Relaxed crystal structures

HfTe (P4/nmm), relaxed in r2SCAN+D4:
{"group": "P4/nmm", "origin": 2, "cell": {"a": 3.708, "c": 7.332}, "sites": [["Hf", "2c", 0.25, 0.25, 0.1168], ["Te", "2c", 0.25, 0.25, 0.7025]]}

ScHf (P4/nmm), relaxed in r2SCAN+D4:
{"group": "P4/nmm", "origin": 2, "cell": {"a": 3.184, "c": 9.21}, "sites": [["Hf", "2c", 0.25, 0.25, 0.1185], ["Sc", "2c", 0.25, 0.25, 0.6374]]}

HfI (P4/nmm), relaxed in r2SCAN+D4:
{"group": "P4/nmm", "origin": 2, "cell": {"a": 3.463, "c": 9.309}, "sites": [["Hf", "2c", 0.25, 0.25, 0.1133], ["I", "2c", 0.25, 0.25, 0.6854]]}

HfSe (P4/nmm), relaxed in r2SCAN+D4:
{"group": "P4/nmm", "origin": 2, "cell": {"a": 3.553, "c": 6.295}, "sites": [["Hf", "2c", 0.25, 0.25, 0.1512], ["Se", "2c", 0.25, 0.25, 0.6839]]}

HfCu (P4/nmm), relaxed in r2SCAN+D4:
{"group": "P4/nmm", "origin": 2, "cell": {"a": 3.247, "c": 6.284}, "sites": [["Hf", "2c", 0.25, 0.25, 0.158], ["Cu", "2c", 0.25, 0.25, 0.5973]]}

HfCl (P4/nmm), relaxed in r2SCAN+D4:
{"group": "P4/nmm", "origin": 2, "cell": {"a": 3.129, "c": 8.599}, "sites": [["Hf", "2c", 0.25, 0.25, 0.131], ["Cl", "2c", 0.25, 0.25, 0.674]]}

YHf (P4/nmm), relaxed in r2SCAN+D4:
{"group": "P4/nmm", "origin": 2, "cell": {"a": 3.232, "c": 10.341}, "sites": [["Hf", "2c", 0.25, 0.25, 0.0994], ["Y", "2c", 0.25, 0.25, 0.6464]]}

HfPo (P4/nmm), relaxed in r2SCAN+D4:
{"group": "P4/nmm", "origin": 2, "cell": {"a": 3.748, "c": 7.914}, "sites": [["Hf", "2c", 0.25, 0.25, 0.1026], ["Po", "2c", 0.25, 0.25, 0.7047]]}

HfBi (P4/nmm), relaxed in r2SCAN+D4:
{"group": "P4/nmm", "origin": 2, "cell": {"a": 3.787, "c": 7.45}, "sites": [["Hf", "2c", 0.25, 0.25, 0.1154], ["Bi", "2c", 0.25, 0.25, 0.6996]]}

RaHf (P4/nmm), relaxed in r2SCAN+D4:
{"group": "P4/nmm", "origin": 2, "cell": {"a": 3.534, "c": 11.844}, "sites": [["Hf", "2c", 0.25, 0.25, 0.0754], ["Ra", "2c", 0.25, 0.25, 0.667]]}
